Relaxed surfaces of Hf4B8Ta2BiTl (Imm2)

Miller indices refer to the conventional cell with roughly a = 3.1 Å, b = 3.4 Å, c = 40.9 Å. A slab's termination, or an adsorbate's site, needn't be the most stable one. Unless it was free, the lattice is the bulk crystal's, which may come from another functional.

A (001) slab (8 B, 1 Bi, 4 Hf, 2 Ta and 1 Tl atoms), relaxed in r2SCAN with the first 8 atoms held:
16
Lattice="3.1438 0 0 0 3.3707 0 0 0 32.1266" pbc="T T F"
Hf 0 1.685 12.41
B 1.572 0 13.353
B 0 0 14.308
Ta 1.572 1.685 15.051
Ta 0 0 16.86
B 1.572 1.685 17.609
B 0 1.685 18.56
Hf 1.572 0 19.505
Tl 0 0 7.566
Hf 1.572 1.685 9.707
B 0 0 10.607
B 1.572 0 11.481
B 0 1.685 20.442
B 1.572 1.685 21.294
Hf 0 0 22.271
Bi 1.572 1.685 24.64

A (110) slab (40 B, 5 Bi, 20 Hf, 10 Ta and 5 Tl atoms), relaxed in r2SCAN with the first 22 atoms held:
80
Lattice="4.6092 0 0 -2.3046 20.3321 0 0 0 26.4952" pbc="T T F"
B 3.697 1.782 12.098
Hf 1.393 2.713 12.098
B 3.697 3.656 12.098
B 1.393 8.863 12.098
Hf -0.912 9.809 12.098
B 1.393 10.742 12.098
B 2.625 0.914 13.248
B 2.625 4.611 13.248
Ta 0.321 5.354 13.248
Ta 2.625 7.163 13.248
B 0.321 7.912 13.248
B 0.321 11.604 13.248
Hf 2.625 12.565 13.248
Bi 0.321 14.93 13.248
Tl 0.321 18.135 13.248
Hf -1.984 20.312 13.248
B 1.553 1.782 14.397
Hf 3.858 2.713 14.397
B 1.553 3.656 14.397
B -0.752 8.863 14.397
Hf 1.553 9.809 14.397
B -0.752 10.742 14.397
Hf 1.055 2.829 7.549
B 3.419 1.98 7.597
B 3.435 3.707 7.642
Bi -0.056 13.683 7.571
Tl 0.056 18.285 8.328
Hf 4.578 0.149 8.577
B 2.301 1.036 8.583
B 2.294 4.708 8.567
Ta 2.321 7.158 8.745
B 0.023 7.785 8.748
B -0.003 11.625 8.732
Ta 0.006 5.388 8.761
Hf 2.268 12.506 8.79
B 3.534 8.861 9.683
B -1.092 10.73 9.738
B 1.221 1.852 9.787
B 1.224 3.694 9.809
Hf 1.229 9.783 9.79
Hf 3.527 2.77 9.867
Bi 2.443 14.878 10.654
Tl 2.472 18.17 10.748
Hf 2.455 0.015 10.878
B 0.148 0.929 10.912
B 0.158 4.63 10.978
Ta 2.46 5.363 10.965
Ta 0.164 7.164 10.99
B 2.476 7.914 10.965
B 2.457 11.576 10.958
Hf 0.14 12.619 11.003
B 0.473 4.61 15.535
Ta 2.782 5.354 15.508
Ta 0.481 7.158 15.531
B 2.784 7.896 15.514
Hf 0.485 20.318 15.493
B 0.485 0.929 15.553
B 2.789 11.583 15.564
Hf 0.482 12.542 15.595
Tl -1.832 18.09 15.698
Bi 2.791 14.804 15.772
Hf -0.586 9.76 16.627
Hf 1.724 2.734 16.728
B 1.716 8.835 16.689
B 1.718 10.689 16.709
B 4.035 1.779 16.759
B 4.024 3.66 16.811
B 2.936 0.836 17.729
B 2.928 4.742 17.75
Ta 2.937 7.132 17.73
Hf 0.686 0.058 17.793
Ta 0.622 5.358 17.757
B 0.655 7.81 17.921
Hf 2.967 12.383 17.867
B 0.647 11.483 17.991
Tl 0.608 18.256 18.134
Bi 0.686 13.937 18.644
B -0.488 8.802 18.85
Hf 1.895 9.681 18.948
B -0.48 10.522 18.908

A (118) slab (40 B, 5 Bi, 20 Hf, 10 Ta and 5 Tl atoms), relaxed in r2SCAN with the first 32 atoms held:
80
Lattice="4.6092 0 0 1.6634 22.3151 0 0 0 26.2474" pbc="T T F"
B 1.713 4.759 11.01
B 2.786 7.73 11.093
Ta 2.946 2.737 11.357
Hf 4.018 5.621 11.4
Hf 5.09 8.606 11.489
B 0.641 3.419 11.666
Tl 4.93 14.629 11.689
B 1.713 6.471 11.785
B 6.002 18.728 12.282
B 2.465 21.779 12.4
Bi 2.786 10.761 12.463
Hf 2.625 16.612 12.586
Ta 3.106 0.141 12.706
Hf 3.697 19.576 12.665
B 4.93 17.463 12.971
B 4.178 3.812 13.105
B 6.002 20.435 13.054
B 0.641 6.783 13.187
Ta 0.802 1.789 13.452
Hf 1.874 4.674 13.495
Hf 2.946 7.659 13.583
B 3.106 2.472 13.761
Tl 2.786 13.682 13.784
B 4.178 5.524 13.879
B 3.858 17.781 14.377
B 4.93 20.832 14.495
Bi 5.25 9.813 14.558
Hf 5.09 15.664 14.681
Hf 1.553 18.629 14.76
Ta 2.625 21.509 14.801
B 2.786 16.516 15.066
B 3.858 19.488 15.149
Tl 4.668 16.865 7.238
B 5.715 20.705 8.187
B 0.522 1.48 8.345
Hf 2.274 18.702 8.36
Hf 3.362 21.558 8.486
Ta 2.82 2.046 8.59
B 4.016 0.076 8.718
B 4.615 19.471 8.743
B 3.935 5.625 9.003
B 4.976 8.629 9.033
Bi 4.908 11.023 9.004
Ta 0.5 3.66 9.344
Hf 1.56 6.521 9.303
B 2.796 4.352 9.473
Hf 2.622 9.426 9.532
Tl 2.47 15.859 9.472
B 3.859 7.36 9.55
B 3.532 19.735 10.173
B 2.949 0.444 10.316
Hf 4.765 17.641 10.445
Ta 0.648 1.098 10.647
Hf 5.836 20.564 10.599
B 2.45 18.441 10.829
B 3.527 21.406 10.927
B 2.038 2.848 15.238
B 3.108 5.791 15.285
Ta 3.256 0.838 15.512
Hf 4.339 3.705 15.555
Hf 0.796 6.69 15.687
B 0.955 1.498 15.839
B 2.03 4.544 15.979
Tl 5.231 12.766 16.284
B 1.715 16.902 16.584
B 2.782 19.903 16.691
Bi 3.101 8.643 16.759
Hf 2.971 14.855 16.762
Ta 5.078 20.594 16.813
Hf 4.019 17.737 16.873
B 5.2 15.629 17.065
B 1.641 18.635 17.15
B 4.497 1.866 17.448
B 0.962 4.763 17.477
Ta 2.749 22.213 17.567
Hf 2.209 2.705 17.666
Hf 3.284 5.617 17.715
B 3.389 0.46 17.815
B 4.443 3.552 17.968
Bi 1.001 6.707 19.032

A (116) slab (40 B, 5 Bi, 20 Hf, 10 Ta and 5 Tl atoms), relaxed in r2SCAN with the first 24 atoms held:
80
Lattice="4.6092 0 0 -0.4809 21.4701 0 0 0 24.8562" pbc="T T F"
B 3.858 8.326 10.568
B 2.786 5.277 10.747
B 2.465 19.382 10.677
Bi 0.321 12.662 10.825
B 2.946 1.412 11.864
B 2.786 8.773 11.933
Tl 0.321 15.697 11.854
B 1.393 19.834 12.044
Ta 0.641 2.116 12.103
B 1.713 5.808 12.141
Hf 0.481 9.683 12.242
Hf 3.697 20.716 12.343
Hf 4.018 6.704 12.445
B 1.874 0.139 12.646
Hf 2.625 17.758 12.553
Ta 2.946 3.829 12.684
B 1.713 7.588 12.745
B 0.641 4.538 12.924
B 0.321 18.643 12.854
Bi 2.786 11.923 13.002
B 0.802 0.674 14.041
Tl 2.786 14.959 14.032
B 0.641 8.035 14.111
B 3.858 19.096 14.221
Tl 0.063 17.439 7.237
Bi 2.436 12.574 7.376
B 2.665 3.013 7.635
B 2.499 10.207 7.661
Ta 0.353 3.602 7.827
B 1.109 21.381 7.787
B 1.464 7.209 7.904
Hf 3.844 0.792 7.996
B 1.551 1.649 8.145
Hf 3.694 8.123 8.104
Hf 0.151 11.049 8.084
Hf 2.278 19.403 8.166
B 1.392 8.982 8.286
Ta 2.641 5.283 8.422
B 0.328 5.988 8.478
B 0.01 20.208 8.469
Tl 2.474 16.661 9.551
B 0.485 2.175 9.695
B 0.316 9.449 9.735
B 3.534 20.613 9.859
Ta 2.793 2.862 9.963
B 3.862 6.541 9.973
Hf 2.613 10.425 10.127
Hf 1.711 0.014 10.198
Hf 1.552 7.438 10.312
Hf 0.162 18.549 10.348
B 4.009 0.89 10.437
Ta 0.476 4.573 10.51
Ta 3.113 1.375 14.273
B 4.182 5.067 14.357
Hf 2.94 8.937 14.432
Hf 1.557 19.987 14.481
Hf 1.872 5.95 14.589
Hf 0.501 17.061 14.735
Ta 0.793 3.091 14.825
B 3.855 20.884 14.815
B 4.178 6.833 14.929
B 3.101 3.779 15.087
B 2.798 17.955 15.081
Bi 0.641 10.958 15.359
B 2.788 21.448 16.308
Ta 0.954 0.678 16.361
B 3.107 7.191 16.394
Tl 0.583 14.242 16.383
B 1.721 18.463 16.517
Hf 0.822 8.057 16.561
B 2.035 4.302 16.65
Hf 4.032 19.319 16.71
Hf 4.355 5.158 16.787
Hf 2.982 16.433 16.881
B 1.65 20.239 16.884
Ta 3.235 2.357 16.962
B 1.982 6.03 17.004
B 0.607 17.234 17.126
B 0.927 2.94 17.156
Bi 3.15 9.246 17.797

A (118) slab (40 B, 5 Bi, 20 Hf, 10 Ta and 5 Tl atoms), relaxed in r2SCAN with the first 28 atoms held:
80
Lattice="4.6092 0 0 1.6634 22.3151 0 0 0 24.9766" pbc="T T F"
Ta 2.305 6.527 10.765
Hf 3.377 9.411 10.808
Hf 4.449 12.396 10.896
B 4.609 7.209 11.073
Tl 4.289 18.419 11.097
B 1.072 10.261 11.192
B 3.697 0.203 11.689
B 4.77 3.254 11.808
Bi 2.144 14.551 11.871
Hf 1.984 20.401 11.994
Hf 1.393 1.051 12.073
Ta 2.465 3.931 12.114
B 4.289 21.253 12.379
B 3.697 1.91 12.462
B 3.537 7.602 12.513
B 4.609 10.573 12.595
Ta 4.77 5.579 12.86
Hf 1.232 8.463 12.903
Hf 2.305 11.448 12.991
B 2.465 6.261 13.168
Tl 2.144 17.471 13.192
B 3.537 9.314 13.287
B 3.216 21.57 13.784
B 2.625 2.306 13.903
Bi 4.609 13.603 13.966
Hf 4.449 19.454 14.089
Hf 3.858 0.103 14.168
Ta 0.321 2.983 14.209
B 3.423 2.105 7.613
Bi 2.042 16.107 7.58
B 4.487 5.236 7.751
Hf 4.581 0.092 7.872
Hf 1.064 2.976 7.901
Ta 2.179 5.798 7.998
B 3.38 3.825 8.118
B 2.316 0.884 8.173
B 3.294 9.382 8.413
B 4.341 12.393 8.495
Hf 0.908 10.298 8.689
Tl 1.897 19.321 8.73
Ta 4.463 7.423 8.752
Hf 1.982 13.242 8.817
B 2.148 8.127 8.889
B 3.22 11.128 8.967
B 1.232 1.188 9.603
Bi 4.361 15.616 9.575
B 2.307 4.213 9.724
Hf 4.13 21.367 9.847
Hf 3.534 2.025 10.022
Ta 4.616 4.875 10.053
B 1.224 2.869 10.341
B 1.806 22.216 10.263
B 1.082 8.535 10.418
B 2.144 11.484 10.437
B 2.152 20.332 14.538
B 1.545 0.977 14.555
B 1.396 6.641 14.628
B 2.472 9.596 14.696
Ta 2.616 4.636 14.92
Hf 3.693 7.49 14.948
Hf 4.759 10.496 15.116
B 4.922 5.297 15.246
B 1.386 8.326 15.367
Tl 4.602 16.694 15.482
B 5.684 20.706 16.018
B 0.477 1.395 16.1
Ta 2.769 2.087 16.222
Hf 2.338 18.643 16.232
Bi 2.44 12.357 16.304
Hf 3.384 21.547 16.292
B 4.567 19.448 16.517
B 3.948 0.132 16.564
B 4.902 8.632 16.788
B 3.848 5.688 16.853
Ta 0.442 3.715 16.976
Hf 1.551 6.535 17.065
Hf 2.634 9.421 17.095
B 2.744 4.279 17.221
Tl 2.313 15.369 17.161
B 3.802 7.405 17.357

A (114) slab (40 B, 5 Bi, 20 Hf, 10 Ta and 5 Tl atoms), relaxed in r2SCAN with the first 32 atoms held:
80
Lattice="4.6092 0 0 1.984 20.8456 0 0 0 26.0965" pbc="T T F"
B 1.553 0.47 10.94
Ta 2.625 5.972 11.005
Hf 3.858 1.378 11.145
B 4.93 6.703 11.17
Tl 2.465 17.182 11.183
B 1.553 2.298 11.353
Hf 4.77 19.304 11.663
B 2.465 20.216 11.869
B 4.93 10.304 11.985
Hf 2.625 11.241 12.197
B 3.858 7.377 12.501
B 0.481 2.976 12.685
Hf 1.553 8.299 12.71
Bi 4.93 13.548 12.718
Ta 2.786 3.701 12.849
B 3.858 9.21 12.916
Ta 5.09 5.465 13.248
B 6.002 20.809 13.182
Hf 1.713 0.871 13.387
B 2.786 6.196 13.413
Tl 4.93 16.675 13.426
B 4.018 1.791 13.595
Hf 2.625 18.797 13.906
B 4.93 19.709 14.112
B 2.786 9.797 14.227
Hf 5.09 10.734 14.439
B 1.713 6.87 14.744
B 2.946 2.469 14.927
Hf 4.018 7.792 14.952
Bi 2.786 13.041 14.961
Ta 0.641 3.194 15.091
B 1.713 8.703 15.158
Bi 4.565 13.444 6.82
B 4.624 11.191 7.525
Hf 2.279 12.05 7.778
B 3.602 8.27 8.138
Hf 1.223 9.197 8.234
B 4.814 4.079 8.314
B 3.525 10.066 8.303
Ta 2.501 4.687 8.441
B 3.746 0.986 8.785
B 2.47 7.13 8.836
Tl 4.693 17.695 8.807
Hf 1.387 1.903 8.918
Ta 4.785 6.425 8.863
B 3.703 2.776 8.954
Hf 2.284 19.894 9.429
B 4.62 20.755 9.596
B 2.451 10.718 9.691
Hf 4.751 11.738 9.971
Bi 2.449 13.982 10.119
B 1.394 7.857 10.269
B 2.631 3.48 10.453
Hf 3.694 8.793 10.506
Ta 4.939 4.199 10.643
B 1.381 9.688 10.652
Ta 2.937 4.967 15.455
B 3.871 20.339 15.46
Hf 4.185 0.38 15.597
B 0.637 5.683 15.641
B 1.873 1.313 15.834
Tl 2.773 16.209 15.901
Hf 5.109 18.356 16.162
B 2.801 19.279 16.42
B 5.253 9.236 16.585
Hf 2.96 10.138 16.628
B 4.176 6.383 17.148
Ta 3.098 2.741 17.237
Hf 1.886 7.249 17.178
B 0.804 2.037 17.26
B 4.118 8.156 17.322
Bi 5.28 11.557 17.629
Ta 0.772 4.475 17.656
B 3.07 5.079 17.788
B 6.332 19.94 17.788
Hf 4.037 20.817 17.893
B 4.277 0.899 17.959
Tl 5.223 15.865 18.337
Hf 2.987 17.995 18.424
B 5.219 18.789 18.534

A (101) slab (32 B, 4 Bi, 16 Hf, 8 Ta and 4 Tl atoms), relaxed in r2SCAN with the first 24 atoms held:
64
Lattice="3.3707 0 0 -1.6853 20.3928 0 0 0 27.2908" pbc="T T F"
Ta 1.685 6.778 11.356
B 0 8.473 11.487
B 0 10.347 11.632
Hf 1.685 12.164 11.772
Hf 1.685 19.888 12.369
B 1.685 1.292 12.508
B 1.685 3.161 12.653
Ta 0 4.853 12.784
B 0 7.404 12.981
Hf 1.685 9.295 13.127
B 0 11.085 13.265
Bi 0 14.401 13.522
Tl 0 17.597 13.769
B 1.685 0.306 14.009
Hf 0 2.099 14.147
B 1.685 3.991 14.294
Ta 1.685 6.536 14.49
B 0 8.231 14.621
B 0 10.104 14.766
Hf 1.685 11.922 14.907
Hf 1.685 19.645 15.504
B 1.685 1.05 15.643
B 1.685 2.918 15.787
Ta 0 4.611 15.918
Tl 0 18.932 6.693
B 1.685 0.988 7.819
Hf 0 2.704 7.817
B 1.685 4.54 8.174
Ta 1.685 7.022 8.306
B 0 8.639 8.395
B 0 10.494 8.548
Hf 1.685 12.159 8.597
Hf 1.685 20.277 9.14
B 1.685 1.639 9.403
B 1.685 3.44 9.529
Ta 0 5.145 9.639
B 0 7.603 9.876
Bi 0 14.448 9.909
Hf 1.685 9.475 9.954
B 0 11.276 10.148
Tl 0 17.854 10.367
B 1.685 0.58 10.861
Hf 0 2.377 11.028
B 1.685 4.245 11.19
B 0 7.161 16.084
Hf 1.685 9.026 16.246
B 0 10.803 16.399
Bi 0 14.057 16.965
B 1.685 0.096 17.133
Hf 0 1.92 17.323
Tl 0 17.51 17.281
B 1.685 3.794 17.402
Ta 1.685 6.25 17.631
B 0 7.96 17.738
B 0 9.789 17.883
Hf 1.685 11.566 18.074
B 1.685 0.914 18.728
Hf 1.685 19.667 18.729
B 1.685 2.753 18.882
Ta 0 4.375 18.965
B 0 6.862 19.091
Hf 1.685 8.675 19.436
B 0 10.379 19.486
Bi 0 12.444 20.528

A (112) slab (40 B, 5 Bi, 20 Hf, 10 Ta and 5 Tl atoms), relaxed in r2SCAN with the first 30 atoms held:
80
Lattice="4.6092 0 0 -0.1603 20.4617 0 0 0 26.0622" pbc="T T F"
B 0.321 7.345 10.92
B 0.321 11.014 11.335
B 1.553 1.125 11.374
Hf 2.625 11.969 11.443
Hf 3.858 2.05 11.478
B 1.553 2.987 11.584
Bi 0.321 14.319 11.709
Tl 0.321 17.504 12.069
B 3.858 8.161 12.169
Hf 1.553 9.101 12.276
Hf 2.625 19.666 12.313
B 0.481 0.133 12.418
B 3.858 10.028 12.38
B 0.481 3.807 12.834
Ta 2.786 4.545 12.917
Ta 0.481 6.343 13.121
B 2.786 7.087 13.205
B 2.786 10.755 13.62
B 4.018 0.867 13.658
Hf 0.481 11.71 13.728
Hf 1.713 1.792 13.763
B 4.018 2.729 13.869
Bi 2.786 14.06 13.993
Tl 2.786 17.246 14.353
B 1.713 7.903 14.454
Hf 4.018 8.843 14.56
Hf 0.481 19.408 14.598
B 1.713 9.77 14.665
B 2.786 20.337 14.703
B 2.946 3.548 15.118
Tl -0.016 18.263 7.112
B 3.608 8.669 7.748
Hf 1.224 9.568 7.766
B 3.59 10.398 7.927
Hf 2.264 20.176 7.892
B 0.171 0.523 7.989
B 0.181 4.459 8.371
Ta 2.485 5.074 8.441
B 2.453 7.556 8.542
Ta 0.169 6.85 8.645
Bi 2.438 14.01 8.777
B 3.683 1.382 9.032
B 2.464 11.2 8.979
Hf 1.382 2.33 9.162
B 3.691 3.27 9.183
Hf 0.145 12.147 9.186
Tl 2.467 17.245 9.511
B 1.392 8.41 9.893
B 2.619 0.408 10.143
Hf 3.696 9.328 10.068
B 1.391 10.26 10.101
Hf 0.154 19.901 10.114
B 2.634 4.064 10.56
Ta 0.325 4.807 10.666
Ta 2.624 6.603 10.844
Ta 0.645 4.286 15.19
Ta 2.942 6.076 15.364
B 0.629 6.821 15.47
B 1.879 0.65 15.935
B 0.651 10.457 15.908
Hf 4.183 1.573 15.974
Hf 2.96 11.486 15.98
B 1.878 2.486 16.144
Bi 0.649 13.62 16.57
Hf 1.878 8.536 16.85
Tl 0.548 16.897 16.75
B 4.181 7.608 16.851
Hf 2.979 19.259 16.905
B 4.197 9.467 17.012
B 0.64 20.163 17.016
Ta 3.097 4.045 17.391
B 0.808 3.341 17.498
Ta 0.783 5.809 17.59
B 3.083 6.43 17.661
B 4.29 0.503 18.115
B 3.108 10.222 18.123
Hf 0.835 11.097 18.191
Hf 2.043 1.337 18.272
B 4.268 2.23 18.293
Bi 3.16 12.067 19.574

A (112) slab (40 B, 5 Bi, 20 Hf, 10 Ta and 5 Tl atoms), relaxed in r2SCAN with the first 26 atoms held:
80
Lattice="4.6092 0 0 -0.1603 20.4617 0 0 0 26.007" pbc="T T F"
Tl 0.321 17.504 11.304
B 3.858 8.161 11.404
Hf 1.553 9.101 11.511
Hf 2.625 19.666 11.549
B 3.858 10.028 11.616
B 0.481 0.133 11.654
B 0.481 3.807 12.069
Ta 2.786 4.545 12.152
Ta 0.481 6.343 12.356
B 2.786 7.087 12.44
B 4.018 0.867 12.893
B 2.786 10.755 12.855
Hf 1.713 1.792 12.998
Hf 0.481 11.71 12.963
B 4.018 2.729 13.104
Bi 2.786 14.06 13.228
Tl 2.786 17.246 13.589
B 1.713 7.903 13.689
Hf 4.018 8.843 13.795
Hf 0.481 19.408 13.833
B 1.713 9.77 13.9
B 2.786 20.337 13.938
B 2.946 3.548 14.353
Ta 0.641 4.287 14.437
Ta 2.946 6.085 14.64
B 0.641 6.829 14.724
Bi 2.411 13.436 7.433
B 0.194 4.436 7.606
Ta 2.486 5.066 7.706
Ta 0.18 6.779 7.914
B 2.476 7.412 7.95
B 3.744 1.413 8.43
Hf 1.382 2.325 8.448
B 3.7 3.197 8.384
B 2.462 11.262 8.359
Hf 0.127 12.134 8.518
Tl 2.54 17.771 8.883
B 1.385 8.405 8.998
Hf 3.69 9.32 9.214
B 2.642 0.429 9.349
B 1.373 10.257 9.257
Hf 0.142 20.013 9.273
B 2.623 4.061 9.804
Ta 0.32 4.798 9.921
Ta 2.628 6.574 10.123
B 0.33 7.33 10.18
B 1.553 1.14 10.611
B 0.314 10.975 10.57
Bi 0.302 14.286 10.642
Hf 2.606 12.009 10.73
Hf 3.859 2.068 10.751
B 1.55 2.976 10.798
B 1.889 0.641 15.207
Hf 4.186 1.54 15.248
B 0.645 10.48 15.152
Hf 2.945 11.432 15.285
B 1.874 2.492 15.387
Bi 0.645 13.683 15.722
B 4.178 7.625 15.977
Hf 1.877 8.552 16.012
Tl 0.631 16.966 16.085
Hf 2.963 19.193 16.107
B 4.182 9.47 16.193
B 0.656 20.142 16.265
Ta 3.116 4.025 16.64
B 0.807 3.356 16.737
Ta 0.8 5.834 16.861
B 3.114 6.48 17.092
B 4.285 2.282 17.547
Hf 0.822 11.039 17.518
B 4.349 0.474 17.554
Hf 2.058 1.36 17.577
B 3.109 10.131 17.55
B 1.976 7.38 18.126
Hf 4.356 8.239 18.314
B 1.983 9.08 18.359
Hf 0.845 19.067 18.381
B 3.08 19.869 18.42
Bi 3.149 12.493 18.467
Tl 3.082 16.94 18.532

A (114) slab (40 B, 5 Bi, 20 Hf, 10 Ta and 5 Tl atoms), relaxed in r2SCAN with the first 28 atoms held:
80
Lattice="4.6092 0 0 1.984 20.8456 0 0 0 25.9019" pbc="T T F"
Ta 2.465 4.715 10.928
B 3.537 10.224 10.995
B 3.697 0.978 11.261
Ta 4.77 6.48 11.327
Hf 1.393 1.885 11.467
B 2.465 7.21 11.492
Tl 4.609 17.689 11.505
B 3.697 2.805 11.675
Hf 2.305 19.811 11.985
B 4.609 20.723 12.191
B 2.465 10.811 12.307
Hf 4.77 11.748 12.518
B 1.393 7.884 12.823
B 2.625 3.483 13.006
Hf 3.697 8.806 13.032
Bi 2.465 14.055 13.04
Ta 4.93 4.208 13.17
B 1.393 9.717 13.238
B 1.553 0.47 13.504
Ta 2.625 5.972 13.569
Hf 3.858 1.378 13.709
B 4.93 6.703 13.735
Tl 2.465 17.182 13.747
B 1.553 2.298 13.917
Hf 4.77 19.304 14.227
B 2.465 20.216 14.433
B 4.93 10.304 14.549
Hf 2.625 11.241 14.761
Bi 2.096 13.99 7.191
Hf 4.559 0.109 7.558
B 2.311 0.793 7.792
B 2.159 11.722 7.861
Hf 4.42 12.585 8.127
B 1.133 8.802 8.463
B 2.319 4.624 8.626
Hf 3.366 9.729 8.563
B 1.058 10.596 8.634
Ta 4.64 5.228 8.757
B 1.206 1.528 8.943
Hf 3.528 2.441 9.188
Ta 2.314 6.96 9.183
B 4.608 7.661 9.165
Tl 2.166 18.338 9.172
B 1.221 3.359 9.318
Hf 4.449 20.358 9.758
B 0.15 0.405 9.936
B 4.598 11.246 10.028
Hf 2.284 12.258 10.302
Bi 4.58 14.517 10.482
B 3.54 8.376 10.594
B 4.775 3.998 10.77
Hf 1.23 9.308 10.83
B 3.862 7.381 15.098
B 0.483 2.996 15.226
Hf 1.55 8.282 15.236
Ta 2.792 3.714 15.398
B 3.856 9.196 15.485
Bi 4.915 13.413 15.497
B 4.024 0.011 15.748
Ta 5.093 5.468 15.778
Hf 1.716 0.928 15.882
B 2.786 6.186 15.965
B 4.025 1.819 16.147
Tl 4.897 16.805 16.167
Hf 2.656 18.904 16.549
B 4.926 19.811 16.729
B 2.781 9.716 16.878
Hf 5.104 10.617 16.973
B 1.709 6.877 17.466
Hf 4.03 7.743 17.509
B 2.95 2.529 17.584
Ta 0.63 3.239 17.557
B 1.657 8.644 17.622
Tl 2.599 15.386 17.823
B 3.808 20.491 17.904
Ta 2.924 4.968 17.971
Hf 4.186 0.457 18.145
B 0.603 5.574 18.109
Bi 2.809 12.021 18.093
B 1.804 1.34 18.26

A (110) slab (40 B, 5 Bi, 20 Hf, 10 Ta and 5 Tl atoms), relaxed in r2SCAN with the first 32 atoms held:
80
Lattice="4.6092 0 0 -2.3046 20.3321 0 0 0 25.3457" pbc="T T F"
B 0.16 0.914 10.949
B 0.16 4.611 10.949
Ta 2.465 5.354 10.949
Ta 0.16 7.163 10.949
B 2.465 7.912 10.949
B 2.465 11.604 10.949
Hf 0.16 12.565 10.949
Bi 2.465 14.93 10.949
Tl 2.465 18.135 10.949
Hf 0.16 20.312 10.949
B 3.697 1.782 12.098
Hf 1.393 2.713 12.098
B 3.697 3.656 12.098
B 1.393 8.863 12.098
Hf -0.912 9.809 12.098
B 1.393 10.742 12.098
B 2.625 0.914 13.248
B 2.625 4.611 13.248
Ta 0.321 5.354 13.248
Ta 2.625 7.163 13.248
B 0.321 7.912 13.248
B 0.321 11.604 13.248
Hf 2.625 12.565 13.248
Bi 0.321 14.93 13.248
Tl 0.321 18.135 13.248
Hf -1.984 20.312 13.248
B 1.553 1.782 14.397
Hf 3.858 2.713 14.397
B 1.553 3.656 14.397
B -0.752 8.863 14.397
Hf 1.553 9.809 14.397
B -0.752 10.742 14.397
B 3.427 1.902 7.626
Hf 1.062 2.751 7.561
B 3.442 3.636 7.634
B 1.137 8.869 7.639
Hf 3.363 9.752 7.555
B 1.13 10.595 7.612
Bi -0.039 14.068 8.003
B 2.298 4.67 8.546
B 0 11.538 8.539
Hf 4.584 0.086 8.648
B 2.309 0.976 8.623
B -0.007 7.844 8.553
Tl 0.079 18.071 8.553
Ta -0.002 5.341 8.711
Ta 2.303 7.17 8.714
Hf 2.287 12.455 8.689
B 1.228 1.816 9.808
B 1.229 3.673 9.8
B 3.537 8.851 9.797
B -1.073 10.718 9.801
Hf 3.531 2.742 9.87
Hf 1.23 9.782 9.87
B 0.476 4.614 15.524
Ta 2.783 5.364 15.492
Ta 0.474 7.153 15.49
B 2.775 7.907 15.519
B 2.79 11.572 15.539
Hf 0.498 12.616 15.494
Hf 0.489 20.314 15.497
B 0.485 0.936 15.555
Tl -1.829 18.07 15.736
Bi 2.782 14.849 15.866
Hf 1.729 2.74 16.721
Hf -0.586 9.778 16.697
B 4.036 1.794 16.763
B 4.027 3.672 16.811
B 1.719 8.851 16.812
B 1.735 10.716 16.761
B 2.933 0.852 17.728
B 2.94 4.772 17.745
Ta 0.621 5.402 17.717
Ta 2.925 7.121 17.713
B 0.632 7.755 17.743
Hf 2.98 12.487 17.721
Hf 0.689 0.068 17.79
B 0.643 11.607 17.769
Tl 0.621 18.308 18.192
Bi 0.697 13.627 18.979

A (013) slab (32 B, 4 Bi, 16 Hf, 8 Ta and 4 Tl atoms), relaxed in r2SCAN with the first 24 atoms held:
64
Lattice="3.1438 0 0 1.5719 20.9514 0 0 0 29.0284" pbc="T T F"
Hf 3.144 2.46 12.181
Ta 3.144 16.033 12.279
Bi 1.572 8.089 12.518
Hf 3.144 20.759 12.841
Hf 1.572 13.466 12.918
Tl 1.572 4.979 13.291
Ta 1.572 18.196 13.478
Hf 3.144 10.791 13.583
B 1.572 1.96 14.042
B 1.572 15.714 14.095
B 3.144 1.117 14.252
B 3.144 14.791 14.325
B 1.572 20.25 14.704
B 3.144 12.967 14.778
B 3.144 19.324 14.934
B 1.572 12.131 14.986
Hf 3.144 3.274 15.452
Ta 3.144 16.847 15.55
Bi 1.572 8.903 15.789
Hf 1.572 0.621 16.112
Hf 1.572 14.279 16.189
Tl 1.572 5.792 16.562
Ta 1.572 19.009 16.749
Hf 3.144 11.605 16.854
B 1.572 0.162 7.63
B 1.572 20.278 7.752
B 1.572 18.549 8.209
B 3.144 17.705 8.567
Hf 3.144 1.497 8.708
Ta 3.144 15.3 9.121
Bi 1.572 7.586 9.231
Hf 3.144 19.882 9.62
Hf 1.572 12.679 9.65
Tl 1.571 4.066 9.873
Ta 1.572 17.363 10.245
Hf 3.144 9.998 10.389
B 1.572 1.15 10.731
B 1.572 14.897 10.839
B 3.144 0.319 10.949
B 3.144 13.971 11.016
B 1.572 19.44 11.444
B 3.144 12.168 11.489
B 1.572 11.344 11.695
B 3.144 18.525 11.694
B 1.572 2.781 17.329
B 1.572 16.514 17.331
B 3.144 1.933 17.552
B 3.144 15.607 17.578
B 3.144 0.133 18.019
B 3.144 13.767 18.071
B 3.144 20.15 18.197
B 1.572 12.957 18.287
Hf 3.144 4.073 18.721
Ta 3.144 17.681 18.783
Hf 1.572 1.456 19.394
Bi 1.573 9.929 19.359
Hf 1.572 15.151 19.403
Tl 1.571 6.634 19.792
Ta 1.571 19.748 19.905
Hf 3.144 12.558 20.294
B 1.572 17.328 20.451
B 3.144 16.48 20.802
B 3.144 14.74 21.261
B 1.572 13.904 21.376
